Relaxed structures from a DFT study of NMe3 adsorbed on bare NiSi(010), in the setting Pnma, whose b is the shortest axis

They can include metastable forms and reference structures, such as a clean host or a free molecule. Learned potentials proposed many of the starting structures, and made any amorphous part.

A slab (3 C, 9 H, 1 N, 40 Ni and 40 Si atoms), relaxed in r2SCAN+rVV10 with the first 32 atoms held:
93
Lattice="10.1792 0 0 0 11.0949 0 0 0 28" pbc="T T F"
Si 4.181 0.468 5
Si 9.271 0.468 5
Si 1.636 2.305 5
Si 6.726 2.305 5
Ni 5.048 3.819 5
Ni 10.138 3.819 5
Ni 2.503 4.502 5
Ni 7.593 4.502 5
Si 4.181 6.016 5
Si 9.271 6.016 5
Si 1.636 7.853 5
Si 6.726 7.853 5
Ni 5.048 9.367 5
Ni 10.138 9.367 5
Ni 2.503 10.049 5
Ni 7.593 10.049 5
Ni 2.586 1.046 6.674
Ni 7.676 1.046 6.674
Ni 0.041 1.728 6.674
Ni 5.131 1.728 6.674
Si 3.453 3.242 6.674
Si 8.543 3.242 6.674
Si 0.908 5.079 6.674
Si 5.998 5.079 6.674
Ni 2.586 6.593 6.674
Ni 7.676 6.593 6.674
Ni 0.041 7.276 6.674
Ni 5.131 7.276 6.674
Si 3.453 8.79 6.674
Si 8.543 8.79 6.674
Si 0.908 10.627 6.674
Si 5.998 10.627 6.674
Si 4.149 5.845 8.207
Si 9.234 5.844 8.203
Si 1.603 8.027 8.207
Si 6.693 8.033 8.201
Si 4.173 0.571 8.368
Si 9.257 0.576 8.393
Si 1.624 2.198 8.372
Si 6.729 2.187 8.391
Ni 5.026 3.692 8.379
Ni 10.107 3.692 8.38
Ni 2.481 4.37 8.414
Ni 7.571 4.368 8.413
Ni 5.01 9.494 8.396
Ni 10.119 9.506 8.42
Ni 2.475 10.174 8.37
Ni 7.554 10.181 8.379
Ni 2.562 6.636 9.65
Ni 7.65 6.642 9.645
Ni 0.008 7.239 9.638
Ni 5.106 7.246 9.647
Si 0.854 5.173 9.823
Si 5.945 5.174 9.825
Si 3.402 8.713 9.832
Si 8.488 8.732 9.829
Ni 7.696 1.244 10.233
Ni 2.584 1.256 10.197
Ni 0.033 1.502 10.25
Ni 5.131 1.499 10.203
Si 3.823 3.387 10.446
Si 8.902 3.39 10.43
Si 1.235 10.482 10.427
Si 6.427 10.472 10.493
Si 1.324 3.031 11.296
Si 6.39 3.025 11.29
Si 3.865 10.852 11.33
Ni 2.487 4.925 11.442
Ni 7.575 4.916 11.435
Ni 10.098 8.962 11.427
Ni 5.04 8.955 11.451
Si 8.986 10.942 11.604
Si 8.852 6.903 11.743
Ni 5.031 4.961 11.838
Ni 10.123 4.962 11.834
Si 3.758 6.915 11.76
Si 1.209 6.978 11.751
Si 6.302 6.955 11.76
Ni 2.483 8.922 11.837
Ni 7.586 8.897 11.841
H 8.797 2.425 13.28
H 0.781 1.357 13.454
N 9.109 0.358 13.584
H 7.325 1.476 13.588
H 0.891 10.703 13.752
C 8.37 1.611 13.865
C 0.345 0.519 13.996
H 7.474 10.197 14.053
H 9.077 9.44 14.215
C 8.506 10.354 14.378
H 8.443 1.843 14.931
H 0.385 0.711 15.072
H 8.519 10.628 15.437

A slab (3 C, 9 H, 1 N, 40 Ni and 40 Si atoms), relaxed in r2SCAN+rVV10 with the first 32 atoms held:
93
Lattice="10.1792 0 0 0 11.0949 0 0 0 28" pbc="T T F"
Si 4.181 0.468 5
Si 9.271 0.468 5
Si 1.636 2.305 5
Si 6.726 2.305 5
Ni 5.048 3.819 5
Ni 10.138 3.819 5
Ni 2.503 4.502 5
Ni 7.593 4.502 5
Si 4.181 6.016 5
Si 9.271 6.016 5
Si 1.636 7.853 5
Si 6.726 7.853 5
Ni 5.048 9.367 5
Ni 10.138 9.367 5
Ni 2.503 10.049 5
Ni 7.593 10.049 5
Ni 2.586 1.046 6.674
Ni 7.676 1.046 6.674
Ni 0.041 1.728 6.674
Ni 5.131 1.728 6.674
Si 3.453 3.242 6.674
Si 8.543 3.242 6.674
Si 0.908 5.079 6.674
Si 5.998 5.079 6.674
Ni 2.586 6.593 6.674
Ni 7.676 6.593 6.674
Ni 0.041 7.276 6.674
Ni 5.131 7.276 6.674
Si 3.453 8.79 6.674
Si 8.543 8.79 6.674
Si 0.908 10.627 6.674
Si 5.998 10.627 6.674
Si 4.182 5.847 8.203
Si 9.264 5.857 8.196
Si 1.632 8.026 8.193
Si 6.728 8.012 8.201
Ni 7.556 4.407 8.339
Ni 5.017 9.455 8.341
Si 4.167 0.562 8.42
Si 9.261 0.581 8.442
Si 1.614 2.192 8.433
Si 6.707 2.205 8.417
Ni 5.028 3.722 8.37
Ni 10.117 3.722 8.389
Ni 2.476 4.385 8.392
Ni 10.101 9.472 8.352
Ni 7.576 10.143 8.369
Ni 2.479 10.151 8.384
Ni 2.589 6.623 9.619
Ni 7.674 6.611 9.644
Ni 0.033 7.274 9.629
Ni 5.135 7.252 9.641
Si 5.984 5.147 9.915
Si 0.877 5.186 9.891
Si 3.442 8.71 9.908
Si 8.509 8.719 9.923
Ni 7.62 1.091 10.232
Ni 5.091 1.663 10.233
Si 3.472 3.276 10.198
Si 8.539 3.3 10.157
Si 0.916 10.548 10.176
Si 6.033 10.527 10.161
Ni 2.533 1.082 10.266
Ni 10.171 1.672 10.307
Ni 2.454 4.931 11.468
Ni 7.563 4.932 11.53
Ni 5.008 8.9 11.541
Ni 10.093 8.92 11.535
Si 9.18 0.004 11.633
Ni 4.978 4.175 11.595
Ni 10.051 4.187 11.551
Si 4.258 6.396 11.586
Si 9.356 6.419 11.591
Si 1.724 7.449 11.592
Si 6.814 7.435 11.609
Ni 2.425 9.672 11.586
Ni 7.499 9.662 11.625
Si 4.146 11.072 11.609
Si 1.575 2.732 11.705
Si 6.677 2.741 11.665
H 1.981 0.26 13.575
H 3.856 1.832 13.626
N 1.812 2.363 13.692
H 0.33 0.866 13.831
H 3.536 3.571 13.83
C 1.378 1.004 14.097
C 3.22 2.567 14.118
H 10.099 3.232 14.073
H 1.293 4.361 14.149
C 0.956 3.355 14.397
H 1.504 0.894 15.178
H 3.285 2.449 15.203
H 1.029 3.182 15.473

A slab (3 C, 9 H, 1 N, 40 Ni and 40 Si atoms), relaxed in r2SCAN+rVV10 with the first 32 atoms held:
93
Lattice="10.1792 0 0 0 11.0949 0 0 0 28" pbc="T T F"
Si 4.181 0.468 5
Si 9.271 0.468 5
Si 1.636 2.305 5
Si 6.726 2.305 5
Ni 5.048 3.819 5
Ni 10.138 3.819 5
Ni 2.503 4.502 5
Ni 7.593 4.502 5
Si 4.181 6.016 5
Si 9.271 6.016 5
Si 1.636 7.853 5
Si 6.726 7.853 5
Ni 5.048 9.367 5
Ni 10.138 9.367 5
Ni 2.503 10.049 5
Ni 7.593 10.049 5
Ni 2.586 1.046 6.674
Ni 7.676 1.046 6.674
Ni 0.041 1.728 6.674
Ni 5.131 1.728 6.674
Si 3.453 3.242 6.674
Si 8.543 3.242 6.674
Si 0.908 5.079 6.674
Si 5.998 5.079 6.674
Ni 2.586 6.593 6.674
Ni 7.676 6.593 6.674
Ni 0.041 7.276 6.674
Ni 5.131 7.276 6.674
Si 3.453 8.79 6.674
Si 8.543 8.79 6.674
Si 0.908 10.627 6.674
Si 5.998 10.627 6.674
Si 9.266 5.848 8.193
Si 4.188 5.851 8.189
Si 1.636 8.026 8.195
Si 6.711 8.019 8.201
Ni 2.47 4.414 8.329
Si 4.16 0.568 8.408
Si 9.272 0.565 8.42
Si 1.62 2.221 8.4
Si 6.713 2.208 8.416
Ni 5.031 3.727 8.373
Ni 10.113 3.725 8.37
Ni 7.559 4.402 8.361
Ni 4.998 9.473 8.391
Ni 10.119 9.476 8.394
Ni 2.48 10.144 8.38
Ni 7.581 10.145 8.365
Ni 2.583 6.601 9.601
Ni 7.67 6.607 9.634
Ni 0.041 7.244 9.624
Ni 5.102 7.263 9.635
Si 0.894 5.139 9.914
Si 5.964 5.165 9.918
Si 8.511 8.697 9.903
Si 3.348 8.715 10.006
Ni 2.546 1.15 10.209
Ni 7.641 1.101 10.229
Ni 0.017 1.668 10.237
Ni 5.076 1.679 10.222
Si 8.588 3.314 10.18
Si 3.481 3.353 10.161
Si 6.064 10.558 10.169
Si 1.105 10.477 10.281
Ni 7.55 4.934 11.521
Ni 2.472 4.972 11.545
Ni 5.042 8.931 11.488
Ni 10.101 8.903 11.497
Si 4.063 11.028 11.475
Si 9.242 11.082 11.542
Si 1.592 2.787 11.63
Si 6.669 2.756 11.618
Ni 4.974 4.188 11.61
Ni 10.065 4.203 11.62
Si 4.295 6.416 11.607
Si 9.334 6.417 11.589
Si 1.667 7.325 11.551
Si 6.828 7.449 11.604
Ni 7.535 9.671 11.61
Ni 2.444 9.488 11.947
H 1.058 0.434 13.797
H 2.799 0.724 13.981
N 2.223 9.79 14.025
H 0.177 9.273 14.1
C 1.961 0.115 14.321
H 1.295 7.936 14.419
H 4.298 9.984 14.355
H 3.675 8.333 14.472
C 1.112 8.996 14.589
C 3.465 9.377 14.707
H 1.822 0.263 15.4
H 1.03 9.183 15.668
H 3.356 9.494 15.794

A slab (3 C, 9 H, 1 N, 40 Ni and 40 Si atoms), relaxed in r2SCAN+rVV10 with the first 32 atoms held:
93
Lattice="10.1792 0 0 0 11.0949 0 0 0 28" pbc="T T F"
Si 4.181 0.468 5
Si 9.271 0.468 5
Si 1.636 2.305 5
Si 6.726 2.305 5
Ni 5.048 3.819 5
Ni 10.138 3.819 5
Ni 2.503 4.502 5
Ni 7.593 4.502 5
Si 4.181 6.016 5
Si 9.271 6.016 5
Si 1.636 7.853 5
Si 6.726 7.853 5
Ni 5.048 9.367 5
Ni 10.138 9.367 5
Ni 2.503 10.049 5
Ni 7.593 10.049 5
Ni 2.586 1.046 6.674
Ni 7.676 1.046 6.674
Ni 0.041 1.728 6.674
Ni 5.131 1.728 6.674
Si 3.453 3.242 6.674
Si 8.543 3.242 6.674
Si 0.908 5.079 6.674
Si 5.998 5.079 6.674
Ni 2.586 6.593 6.674
Ni 7.676 6.593 6.674
Ni 0.041 7.276 6.674
Ni 5.131 7.276 6.674
Si 3.453 8.79 6.674
Si 8.543 8.79 6.674
Si 0.908 10.627 6.674
Si 5.998 10.627 6.674
Si 4.148 5.842 8.207
Si 9.238 5.836 8.202
Si 1.601 8.024 8.203
Si 6.694 8.024 8.207
Si 4.169 0.576 8.373
Si 9.275 0.587 8.393
Si 1.623 2.199 8.393
Si 6.717 2.204 8.368
Ni 5.02 3.696 8.37
Ni 10.099 3.687 8.38
Ni 2.485 4.363 8.419
Ni 7.555 4.375 8.397
Ni 5.026 9.499 8.413
Ni 10.116 9.5 8.412
Ni 2.473 10.176 8.377
Ni 7.57 10.177 8.379
Ni 2.554 6.631 9.639
Ni 7.651 6.624 9.646
Ni 0.015 7.227 9.645
Ni 5.107 7.235 9.65
Si 0.854 5.138 9.828
Si 5.948 5.157 9.832
Si 3.4 8.698 9.823
Si 8.489 8.697 9.824
Ni 7.676 1.277 10.203
Ni 0.061 1.532 10.234
Ni 5.129 1.521 10.198
Ni 2.58 1.273 10.25
Si 3.78 3.391 10.427
Si 1.267 10.481 10.426
Si 6.366 10.485 10.444
Si 8.974 3.399 10.495
Si 6.41 3.019 11.33
Si 3.871 10.844 11.303
Si 8.938 10.848 11.289
Ni 2.462 4.909 11.428
Ni 5.032 8.946 11.442
Ni 10.121 8.956 11.433
Ni 7.585 4.916 11.451
Si 1.348 2.927 11.603
Si 1.218 6.969 11.743
Ni 5.029 4.952 11.836
Ni 10.131 4.978 11.841
Si 3.754 6.893 11.752
Si 8.846 6.918 11.76
Si 6.304 6.957 11.759
Ni 2.49 8.911 11.832
Ni 7.577 8.913 11.837
H 1.376 0.324 13.263
H 3.435 1.632 13.438
H 9.997 1.121 13.563
N 1.48 2.411 13.581
C 0.869 1.09 13.848
H 3.343 3.368 13.801
C 2.9 2.393 14.007
H 9.896 3.48 14.044
H 1.227 4.409 14.208
C 0.758 3.438 14.371
H 0.952 0.86 14.914
H 2.952 2.166 15.074
H 0.802 3.172 15.431

A slab (3 C, 9 H, 1 N, 40 Ni and 40 Si atoms), relaxed in r2SCAN+rVV10 with the first 32 atoms held:
93
Lattice="10.1792 0 0 0 11.0949 0 0 0 28" pbc="T T F"
Si 4.181 0.468 5
Si 9.271 0.468 5
Si 1.636 2.305 5
Si 6.726 2.305 5
Ni 5.048 3.819 5
Ni 10.138 3.819 5
Ni 2.503 4.502 5
Ni 7.593 4.502 5
Si 4.181 6.016 5
Si 9.271 6.016 5
Si 1.636 7.853 5
Si 6.726 7.853 5
Ni 5.048 9.367 5
Ni 10.138 9.367 5
Ni 2.503 10.049 5
Ni 7.593 10.049 5
Ni 2.586 1.046 6.674
Ni 7.676 1.046 6.674
Ni 0.041 1.728 6.674
Ni 5.131 1.728 6.674
Si 3.453 3.242 6.674
Si 8.543 3.242 6.674
Si 0.908 5.079 6.674
Si 5.998 5.079 6.674
Ni 2.586 6.593 6.674
Ni 7.676 6.593 6.674
Ni 0.041 7.276 6.674
Ni 5.131 7.276 6.674
Si 3.453 8.79 6.674
Si 8.543 8.79 6.674
Si 0.908 10.627 6.674
Si 5.998 10.627 6.674
Si 4.147 5.843 8.207
Si 9.238 5.836 8.202
Si 1.601 8.023 8.204
Si 6.694 8.024 8.207
Si 4.168 0.576 8.374
Si 9.275 0.586 8.393
Si 1.623 2.198 8.395
Si 6.717 2.204 8.368
Ni 5.021 3.696 8.37
Ni 10.099 3.688 8.379
Ni 2.485 4.363 8.42
Ni 7.555 4.375 8.397
Ni 5.025 9.499 8.412
Ni 10.116 9.498 8.41
Ni 2.473 10.175 8.376
Ni 7.57 10.177 8.378
Ni 2.554 6.631 9.642
Ni 7.651 6.624 9.647
Ni 0.015 7.227 9.647
Ni 5.106 7.235 9.65
Si 0.853 5.137 9.83
Si 5.948 5.158 9.831
Si 3.4 8.7 9.824
Si 8.49 8.698 9.824
Ni 7.675 1.276 10.202
Ni 0.06 1.529 10.237
Ni 5.129 1.521 10.199
Ni 2.58 1.271 10.252
Si 3.778 3.39 10.425
Si 1.267 10.478 10.425
Si 6.366 10.484 10.444
Si 8.975 3.399 10.495
Si 6.412 3.019 11.329
Si 3.876 10.847 11.312
Si 8.938 10.849 11.294
Ni 2.459 4.905 11.43
Ni 7.586 4.916 11.45
Ni 5.032 8.947 11.443
Ni 10.12 8.955 11.435
Si 1.343 2.921 11.604
Si 1.218 6.968 11.747
Ni 5.029 4.949 11.835
Ni 10.132 4.979 11.844
Si 3.755 6.891 11.751
Si 8.846 6.918 11.761
Si 6.303 6.956 11.759
Ni 2.491 8.909 11.832
Ni 7.577 8.912 11.837
H 1.617 0.318 13.275
H 10.148 0.923 13.528
H 3.503 1.871 13.477
N 1.465 2.403 13.583
C 1.007 1.02 13.842
H 3.194 3.574 13.867
C 2.867 2.549 14.046
H 9.752 3.239 14.008
H 0.946 4.36 14.181
C 0.604 3.338 14.349
H 1.088 0.805 14.912
H 2.921 2.308 15.111
H 0.667 3.094 15.413

A slab (3 C, 9 H, 1 N, 40 Ni and 40 Si atoms), relaxed in r2SCAN+rVV10 with the first 32 atoms held:
93
Lattice="10.1792 0 0 0 11.0949 0 0 0 28" pbc="T T F"
Si 4.181 0.468 5
Si 9.271 0.468 5
Si 1.636 2.305 5
Si 6.726 2.305 5
Ni 5.048 3.819 5
Ni 10.138 3.819 5
Ni 2.503 4.502 5
Ni 7.593 4.502 5
Si 4.181 6.016 5
Si 9.271 6.016 5
Si 1.636 7.853 5
Si 6.726 7.853 5
Ni 5.048 9.367 5
Ni 10.138 9.367 5
Ni 2.503 10.049 5
Ni 7.593 10.049 5
Ni 2.586 1.046 6.674
Ni 7.676 1.046 6.674
Ni 0.041 1.728 6.674
Ni 5.131 1.728 6.674
Si 3.453 3.242 6.674
Si 8.543 3.242 6.674
Si 0.908 5.079 6.674
Si 5.998 5.079 6.674
Ni 2.586 6.593 6.674
Ni 7.676 6.593 6.674
Ni 0.041 7.276 6.674
Ni 5.131 7.276 6.674
Si 3.453 8.79 6.674
Si 8.543 8.79 6.674
Si 0.908 10.627 6.674
Si 5.998 10.627 6.674
Si 4.148 5.843 8.207
Si 9.238 5.836 8.202
Si 1.601 8.024 8.204
Si 6.694 8.024 8.207
Si 4.168 0.576 8.373
Si 9.275 0.586 8.393
Si 1.623 2.198 8.394
Si 6.717 2.204 8.368
Ni 5.02 3.696 8.37
Ni 10.099 3.687 8.379
Ni 2.485 4.363 8.42
Ni 7.555 4.375 8.397
Ni 5.025 9.499 8.413
Ni 10.116 9.499 8.411
Ni 2.473 10.176 8.377
Ni 7.57 10.177 8.379
Ni 2.553 6.63 9.64
Ni 7.65 6.623 9.647
Ni 0.015 7.226 9.646
Ni 5.107 7.234 9.65
Si 0.854 5.137 9.829
Si 5.947 5.157 9.832
Si 3.4 8.698 9.823
Si 8.49 8.696 9.824
Ni 7.675 1.276 10.202
Ni 0.061 1.53 10.235
Ni 5.128 1.52 10.199
Ni 2.579 1.271 10.251
Si 3.779 3.389 10.426
Si 1.266 10.479 10.426
Si 6.366 10.483 10.445
Si 8.973 3.398 10.494
Si 6.411 3.018 11.33
Si 3.871 10.843 11.305
Si 8.937 10.846 11.29
Ni 2.461 4.907 11.43
Ni 5.032 8.945 11.443
Ni 10.12 8.954 11.434
Ni 7.585 4.915 11.451
Si 1.347 2.925 11.605
Si 1.218 6.967 11.745
Ni 5.029 4.949 11.836
Ni 10.131 4.975 11.842
Si 3.754 6.891 11.752
Si 8.846 6.916 11.76
Si 6.303 6.955 11.759
Ni 2.49 8.909 11.832
Ni 7.576 8.911 11.837
H 1.377 0.319 13.264
H 3.431 1.632 13.443
H 9.995 1.111 13.559
N 1.474 2.405 13.583
C 0.865 1.083 13.848
H 3.335 3.365 13.813
C 2.893 2.389 14.013
H 9.886 3.47 14.043
H 1.215 4.402 14.213
C 0.748 3.43 14.372
H 0.946 0.853 14.914
H 2.942 2.157 15.081
H 0.789 3.162 15.432

A slab (3 C, 9 H, 1 N, 40 Ni and 40 Si atoms), relaxed in r2SCAN+rVV10 with the first 32 atoms held:
93
Lattice="10.1792 0 0 0 11.0949 0 0 0 28" pbc="T T F"
Si 4.181 0.468 5
Si 9.271 0.468 5
Si 1.636 2.305 5
Si 6.726 2.305 5
Ni 5.048 3.819 5
Ni 10.138 3.819 5
Ni 2.503 4.502 5
Ni 7.593 4.502 5
Si 4.181 6.016 5
Si 9.271 6.016 5
Si 1.636 7.853 5
Si 6.726 7.853 5
Ni 5.048 9.367 5
Ni 10.138 9.367 5
Ni 2.503 10.049 5
Ni 7.593 10.049 5
Ni 2.586 1.046 6.674
Ni 7.676 1.046 6.674
Ni 0.041 1.728 6.674
Ni 5.131 1.728 6.674
Si 3.453 3.242 6.674
Si 8.543 3.242 6.674
Si 0.908 5.079 6.674
Si 5.998 5.079 6.674
Ni 2.586 6.593 6.674
Ni 7.676 6.593 6.674
Ni 0.041 7.276 6.674
Ni 5.131 7.276 6.674
Si 3.453 8.79 6.674
Si 8.543 8.79 6.674
Si 0.908 10.627 6.674
Si 5.998 10.627 6.674
Si 4.158 5.834 8.193
Si 9.236 5.837 8.194
Si 1.608 8.038 8.195
Si 6.678 8.04 8.204
Si 4.166 0.582 8.371
Si 9.269 0.586 8.382
Si 1.625 2.202 8.37
Si 6.723 2.207 8.366
Ni 5.02 3.693 8.381
Ni 10.103 3.692 8.376
Ni 2.479 4.364 8.404
Ni 7.565 4.375 8.41
Ni 10.119 9.511 8.42
Ni 2.476 10.166 8.382
Ni 7.567 10.181 8.361
Ni 5.005 9.518 8.457
Ni 2.555 6.612 9.599
Ni 7.651 6.642 9.635
Ni 0.012 7.243 9.618
Ni 5.082 7.243 9.639
Si 0.851 5.159 9.821
Si 5.946 5.177 9.828
Si 8.487 8.717 9.818
Si 3.333 8.702 9.916
Ni 2.593 1.283 10.206
Ni 7.692 1.295 10.207
Ni 0.055 1.535 10.216
Ni 5.147 1.553 10.187
Si 1.299 10.492 10.443
Si 6.412 10.503 10.44
Si 3.828 3.419 10.456
Si 8.93 3.417 10.464
Si 3.947 10.884 11.242
Si 6.415 3.042 11.346
Si 8.965 10.882 11.333
Si 1.322 3.036 11.366
Ni 7.583 4.945 11.449
Ni 5.072 8.971 11.4
Ni 10.124 8.973 11.411
Ni 2.491 4.947 11.452
Si 1.258 7.02 11.647
Si 3.772 6.939 11.736
Si 6.321 6.989 11.742
Ni 5.042 4.988 11.843
Ni 10.14 4.997 11.84
Si 8.871 6.934 11.751
Ni 7.601 8.939 11.839
Ni 2.532 9.025 12.017
H 0.995 11.092 13.696
H 2.693 0.494 13.795
N 2.35 9.524 14.063
H 0.374 8.822 14.247
C 1.936 10.93 14.222
H 4.404 9.95 14.273
H 1.627 7.624 14.617
H 3.947 8.287 14.655
C 1.344 8.672 14.722
C 3.643 9.329 14.745
H 1.808 0.078 15.285
H 1.274 8.924 15.789
H 3.555 9.594 15.808

A slab (3 C, 9 H, 1 N, 40 Ni and 40 Si atoms), relaxed in rev-vdW-DF2 with the first 32 atoms held:
93
Lattice="10.2708 0 0 0 11.1947 0 0 0 28.252" pbc="T T F"
Si 4.219 0.472 5.045
Si 9.354 0.472 5.045
Si 1.651 2.326 5.045
Si 6.787 2.326 5.045
Ni 5.093 3.853 5.045
Ni 10.229 3.853 5.045
Ni 2.526 4.543 5.045
Ni 7.661 4.543 5.045
Si 4.219 6.07 5.045
Si 9.354 6.07 5.045
Si 1.651 7.924 5.045
Si 6.787 7.924 5.045
Ni 5.093 9.451 5.045
Ni 10.229 9.451 5.045
Ni 2.526 10.139 5.045
Ni 7.661 10.139 5.045
Ni 2.609 1.055 6.734
Ni 7.745 1.055 6.734
Ni 0.041 1.744 6.734
Ni 5.177 1.744 6.734
Si 3.484 3.271 6.734
Si 8.62 3.271 6.734
Si 0.916 5.125 6.734
Si 6.052 5.125 6.734
Ni 2.609 6.652 6.734
Ni 7.745 6.652 6.734
Ni 0.041 7.341 6.734
Ni 5.177 7.341 6.734
Si 3.484 8.869 6.734
Si 8.62 8.869 6.734
Si 0.916 10.723 6.734
Si 6.052 10.723 6.734
Si 4.175 5.91 8.287
Si 9.31 5.908 8.282
Si 1.605 8.082 8.283
Si 6.745 8.08 8.287
Ni 5.062 3.737 8.437
Ni 10.188 3.732 8.445
Ni 2.49 10.26 8.445
Ni 7.632 10.258 8.444
Si 4.194 0.579 8.457
Si 9.344 0.588 8.478
Si 1.623 2.217 8.475
Si 6.766 2.224 8.454
Ni 2.508 4.401 8.491
Ni 7.629 4.414 8.469
Ni 5.072 9.582 8.478
Ni 10.207 9.582 8.475
Ni 2.58 6.697 9.744
Ni 7.72 6.688 9.753
Ni 0.016 7.292 9.752
Ni 5.154 7.296 9.755
Si 0.871 5.186 9.905
Si 6.01 5.196 9.913
Si 3.442 8.786 9.905
Si 8.575 8.785 9.908
Ni 2.591 1.261 10.339
Ni 7.731 1.269 10.3
Ni 5.163 1.544 10.296
Ni 0.043 1.551 10.337
Si 3.785 3.423 10.483
Si 9.001 3.433 10.53
Si 1.24 10.562 10.481
Si 6.391 10.565 10.497
Si 6.455 3.018 11.493
Ni 2.471 4.941 11.54
Si 3.896 10.96 11.473
Si 8.997 10.966 11.473
Ni 7.637 4.946 11.566
Ni 5.065 9.036 11.562
Ni 10.196 9.046 11.558
Si 1.351 2.937 11.71
Ni 5.064 4.99 11.93
Ni 10.206 5.009 11.924
Si 3.776 6.943 11.879
Si 1.214 7.032 11.88
Si 6.347 7.023 11.891
Si 8.913 6.967 11.89
Ni 2.501 8.983 11.926
Ni 7.634 8.988 11.934
H 1.561 0.305 13.377
H 3.529 1.759 13.562
H 10.208 0.992 13.675
N 1.514 2.401 13.72
H 3.316 3.493 13.942
C 0.994 1.034 13.97
C 2.938 2.481 14.142
H 9.937 3.34 14.177
H 1.111 4.386 14.343
C 0.715 3.376 14.508
H 1.086 0.793 15.043
H 3.014 2.249 15.217
H 0.775 3.117 15.578

A slab (3 C, 9 H, 1 N, 40 Ni and 40 Si atoms), relaxed in vdW-DF2 with the first 32 atoms held:
93
Lattice="10.5823 0 0 0 11.5342 0 0 0 29.1088" pbc="T T F"
Si 4.347 0.486 5.198
Si 9.638 0.486 5.198
Si 1.701 2.396 5.198
Si 6.992 2.396 5.198
Ni 5.248 3.97 5.198
Ni 10.54 3.97 5.198
Ni 2.602 4.68 5.198
Ni 7.894 4.68 5.198
Si 4.347 6.254 5.198
Si 9.638 6.254 5.198
Si 1.701 8.164 5.198
Si 6.992 8.164 5.198
Ni 5.248 9.738 5.198
Ni 10.54 9.738 5.198
Ni 2.602 10.447 5.198
Ni 7.894 10.447 5.198
Ni 2.688 1.087 6.938
Ni 7.98 1.087 6.938
Ni 0.043 1.796 6.938
Ni 5.334 1.796 6.938
Si 3.59 3.37 6.938
Si 8.881 3.37 6.938
Si 0.944 5.28 6.938
Si 6.236 5.28 6.938
Ni 2.688 6.854 6.938
Ni 7.98 6.854 6.938
Ni 0.043 7.564 6.938
Ni 5.334 7.564 6.938
Si 3.59 9.138 6.938
Si 8.881 9.138 6.938
Si 0.944 11.048 6.938
Si 6.236 11.048 6.938
Si 4.292 6.13 8.564
Si 9.576 6.128 8.553
Si 1.642 8.287 8.556
Si 6.935 8.282 8.564
Si 4.298 0.546 8.706
Si 9.612 0.552 8.724
Si 1.649 2.331 8.707
Si 6.963 2.346 8.692
Ni 5.239 3.938 8.661
Ni 10.514 3.93 8.679
Ni 2.606 4.545 8.729
Ni 7.864 4.573 8.677
Ni 5.242 9.852 8.697
Ni 10.531 9.852 8.697
Ni 2.585 10.485 8.674
Ni 7.885 10.483 8.672
Ni 2.662 6.914 10.086
Ni 7.951 6.9 10.098
Ni 0.011 7.506 10.094
Ni 5.308 7.503 10.106
Si 0.919 5.379 10.182
Si 6.217 5.36 10.227
Si 3.567 9.048 10.213
Si 8.85 9.042 10.212
Ni 2.744 1.223 10.527
Ni 8.041 1.223 10.495
Ni 0.128 1.651 10.522
Ni 5.4 1.686 10.46
Si 6.464 10.986 10.736
Si 3.888 3.474 10.772
Si 9.259 3.453 10.845
Si 1.205 10.944 10.757
Ni 2.483 4.954 11.85
Ni 7.812 4.932 11.878
Ni 10.415 9.446 11.883
Ni 5.146 9.46 11.877
Si 6.278 3.194 12
Si 8.814 11.149 11.982
Si 3.595 11.168 12.004
Si 1.07 3.128 12.112
Ni 10.44 5.237 12.226
Ni 5.137 5.262 12.285
Si 3.689 7.099 12.313
Si 9.003 7.098 12.32
Ni 2.471 9.099 12.264
Ni 7.768 9.067 12.281
Si 1.026 7.274 12.357
Si 6.306 7.275 12.371
H 1.129 0.434 13.871
H 10.124 1.182 14.139
H 3.17 1.798 14.095
N 1.178 2.53 14.251
C 0.583 1.169 14.459
H 3.043 3.519 14.509
C 2.618 2.531 14.682
H 9.953 3.536 14.755
H 0.837 4.523 14.916
C 0.414 3.532 15.07
H 0.633 0.898 15.519
H 2.685 2.276 15.745
H 0.478 3.263 16.129

A slab (40 Ni and 40 Si atoms), relaxed in rev-vdW-DF2 with the first 32 atoms held:
80
Lattice="10.2708 0 0 0 11.1947 0 0 0 28.252" pbc="T T F"
Si 4.219 0.472 5.045
Si 9.354 0.472 5.045
Si 1.651 2.326 5.045
Si 6.787 2.326 5.045
Ni 5.093 3.853 5.045
Ni 10.229 3.853 5.045
Ni 2.526 4.543 5.045
Ni 7.661 4.543 5.045
Si 4.219 6.07 5.045
Si 9.354 6.07 5.045
Si 1.651 7.924 5.045
Si 6.787 7.924 5.045
Ni 5.093 9.451 5.045
Ni 10.229 9.451 5.045
Ni 2.526 10.139 5.045
Ni 7.661 10.139 5.045
Ni 2.609 1.055 6.734
Ni 7.745 1.055 6.734
Ni 0.041 1.744 6.734
Ni 5.177 1.744 6.734
Si 3.484 3.271 6.734
Si 8.62 3.271 6.734
Si 0.916 5.125 6.734
Si 6.052 5.125 6.734
Ni 2.609 6.652 6.734
Ni 7.745 6.652 6.734
Ni 0.041 7.341 6.734
Ni 5.177 7.341 6.734
Si 3.484 8.869 6.734
Si 8.62 8.869 6.734
Si 0.916 10.723 6.734
Si 6.052 10.723 6.734
Si 4.176 5.912 8.285
Si 9.312 5.912 8.286
Si 1.608 8.082 8.286
Si 6.744 8.082 8.285
Ni 5.059 3.738 8.442
Ni 10.194 3.738 8.443
Ni 2.491 10.255 8.443
Ni 7.627 10.255 8.443
Si 4.196 0.577 8.459
Si 9.332 0.577 8.459
Si 1.629 2.222 8.458
Si 6.765 2.223 8.458
Ni 2.502 4.41 8.479
Ni 7.638 4.41 8.479
Ni 5.07 9.584 8.48
Ni 10.205 9.584 8.48
Ni 2.583 6.692 9.749
Ni 7.719 6.692 9.749
Ni 0.015 7.302 9.751
Ni 5.151 7.302 9.75
Si 0.869 5.203 9.914
Si 6.004 5.203 9.914
Si 3.436 8.791 9.915
Si 8.571 8.791 9.915
Ni 2.599 1.259 10.303
Ni 7.734 1.259 10.303
Ni 0.031 1.542 10.303
Ni 5.166 1.542 10.303
Si 3.819 3.43 10.496
Si 8.954 3.43 10.496
Si 1.25 10.566 10.495
Si 6.386 10.566 10.495
Si 1.317 3.017 11.505
Si 6.452 3.016 11.505
Si 3.885 10.98 11.505
Si 9.021 10.98 11.505
Ni 2.492 4.949 11.561
Ni 7.627 4.949 11.56
Ni 5.06 9.047 11.56
Ni 10.195 9.047 11.56
Ni 5.067 4.999 11.936
Ni 10.202 4.999 11.936
Si 1.213 7.033 11.886
Si 3.78 6.964 11.886
Si 6.348 7.033 11.885
Si 8.915 6.964 11.885
Ni 2.499 8.999 11.937
Ni 7.635 8.999 11.937
